Relaxed point defects in Bi2O2S (Pnnm)

Each is one defect in a periodic cell, named by the atoms that it adds and removes. Nearby atoms may have rearranged, and its site needn't be the most stable one. Unless it was free, the lattice is the bulk crystal's, which may come from another functional.

Cr in place of one Bi atom (Bi31CrO32S16, atomic moments summing to 2.7 μB), relaxed in HSE06:
80
Lattice="-7.8404 0 7.6979 -7.8404 0 -7.6979 0 -11.9647 0" pbc="T T T"
S -6.228 -6.27 -6.098
O -7.403 -9.052 -6.006
Bi -9.256 -10.151 -5.857
O -8.188 -2.998 -5.782
Bi -6.337 -1.78 -5.776
Bi -7.24 -7.615 -3.968
S -7.87 -11.911 -3.931
O -9.444 -8.959 -3.923
O -5.526 -8.956 -3.893
Bi -11.243 -7.737 -3.866
O -10.152 -2.97 -3.855
O -6.211 -3.003 -3.854
Bi -8.313 -4.22 -3.792
S -11.783 -0.07 -3.821
Bi -4.293 -4.222 -3.748
S -5.987 -5.971 -2.135
Bi -13.212 -10.253 -1.957
Bi -9.254 -10.238 -1.995
Bi -5.405 -10.203 -1.886
O -11.384 -9.01 -1.932
O -7.475 -9 -1.9
O -3.607 -8.946 -1.908
S -9.907 -5.862 -1.926
S -2.239 -5.776 -1.949
O -12.104 -2.991 -1.888
O -8.16 -2.969 -1.927
O -4.246 -2.959 -1.926
Bi -10.338 -1.673 -1.917
Bi -6.333 -1.73 -1.906
Bi -2.337 -1.689 -1.892
S -7.858 -11.96 -0.007
S -3.957 -11.947 -0.015
O -13.256 -8.995 -0.001
O -9.434 -8.96 -0.001
O -5.566 -8.962 -0.004
O -1.557 -8.704 -0.007
Cr -14.873 -8.012 -0.001
Bi -11.291 -7.77 0.004
Bi -7.437 -7.786 0.002
Bi -3.413 -7.622 0.006
Bi -0.403 -4.336 -0.012
Bi -12.115 -4.229 -0.004
Bi -8.325 -4.239 -0.007
Bi -4.272 -4.174 -0.004
O -14.072 -3.089 0.003
O -10.152 -3.028 0
O -6.187 -2.957 -0.002
O -2.344 -2.994 0
S -11.846 -0.153 -0.002
S -0.176 -0.166 -0.012
Bi -13.214 -10.25 1.944
Bi -5.4 -10.202 1.878
O -11.379 -9.012 1.936
O -7.472 -8.997 1.903
O -3.607 -8.941 1.905
S -9.908 -5.852 1.923
O -12.105 -2.99 1.888
O -8.157 -2.971 1.921
O -4.246 -2.962 1.923
Bi -10.343 -1.667 1.938
Bi -6.341 -1.726 1.941
Bi -2.337 -1.695 1.914
Bi -9.252 -10.237 1.988
S -2.253 -5.779 1.954
S -5.997 -5.965 2.138
Bi -4.3 -4.226 3.74
Bi -8.319 -4.228 3.773
S -11.795 -0.085 3.808
S -7.863 -11.93 3.907
O -9.44 -8.958 3.918
O -5.53 -8.962 3.883
Bi -11.246 -7.741 3.874
O -10.151 -2.974 3.856
O -6.21 -3.001 3.856
Bi -7.245 -7.622 3.972
O -8.185 -3.005 5.784
Bi -6.342 -1.78 5.798
Bi -9.259 -10.141 5.863
O -7.399 -9.044 5.999
S -6.228 -6.264 6.104

Cr in place of one Bi atom (Bi31CrO32S16, charge -1, atomic moments summing to 3.4 μB), loosely relaxed in HSE06:
80
Lattice="-7.8404 0 7.6979 -7.8404 0 -7.6979 0 -11.9647 0" pbc="T T T"
O -7.493 -9.03 -5.76
O -8.182 -3.005 -5.788
Bi -6.377 -1.778 -5.807
Bi -9.332 -10.273 -5.7
S -5.893 -5.913 -5.668
Bi -7.316 -7.681 -3.961
S -11.712 -11.925 -3.859
O -9.469 -8.958 -3.852
O -5.517 -8.919 -3.854
Bi -4.487 -4.35 -3.898
O -10.108 -2.951 -3.857
S -7.85 -11.901 -3.847
Bi -11.278 -7.728 -3.838
Bi -8.334 -4.246 -3.816
O -6.229 -2.998 -3.832
Bi -13.202 -10.277 -1.953
S -5.947 -5.882 -1.95
Bi -10.286 -1.719 -1.97
Bi -9.262 -10.229 -1.914
Bi -5.404 -10.198 -1.883
O -11.429 -8.973 -1.921
O -3.566 -8.969 -1.924
O -7.493 -8.946 -1.909
S -9.881 -5.875 -1.928
S -2.01 -5.897 -1.911
O -12.101 -2.962 -1.918
O -8.177 -2.942 -1.918
O -4.275 -2.935 -1.874
Bi -6.295 -1.759 -1.922
Bi -2.407 -1.789 -1.906
S -15.647 -11.962 0.01
S -11.761 -11.957 0.007
S -3.937 -11.891 -0.003
S -7.776 -11.822 -0.003
O -13.339 -9.044 -0.001
O -9.482 -8.898 -0.001
O -5.546 -8.913 -0.004
O -1.558 -8.939 -0.007
Cr -15.28 -8.581 -0.004
Bi -11.401 -7.764 0.006
Bi -7.398 -7.714 0
Bi -3.305 -7.677 0.014
Bi -0.493 -4.395 -0.023
Bi -12.144 -4.21 -0.011
Bi -8.329 -4.231 -0.008
Bi -4.404 -4.246 -0.005
O -2.28 -3.07 0.002
O -14.034 -3.012 0.002
O -10.155 -2.984 -0.003
O -6.234 -2.975 -0.001
Bi -13.204 -10.281 1.928
Bi -9.259 -10.229 1.895
Bi -5.4 -10.194 1.873
O -11.428 -8.977 1.929
O -3.57 -8.961 1.926
O -7.492 -8.945 1.912
S -9.882 -5.857 1.938
S -2.01 -5.924 1.921
O -12.102 -2.969 1.914
O -8.175 -2.944 1.911
O -4.277 -2.938 1.881
Bi -6.306 -1.753 1.939
Bi -2.405 -1.798 1.914
S -5.951 -5.876 1.956
Bi -10.297 -1.716 1.982
S -7.849 -11.915 3.839
Bi -11.293 -7.746 3.843
Bi -8.343 -4.257 3.788
O -6.226 -2.988 3.841
S -11.721 -11.948 3.858
O -9.467 -8.961 3.85
O -5.521 -8.919 3.851
Bi -4.499 -4.348 3.878
O -10.107 -2.952 3.864
Bi -7.319 -7.681 3.963
Bi -9.344 -10.261 5.694
S -5.896 -5.897 5.672
O -7.492 -9.027 5.755
O -8.18 -3.006 5.791
Bi -6.376 -1.773 5.82
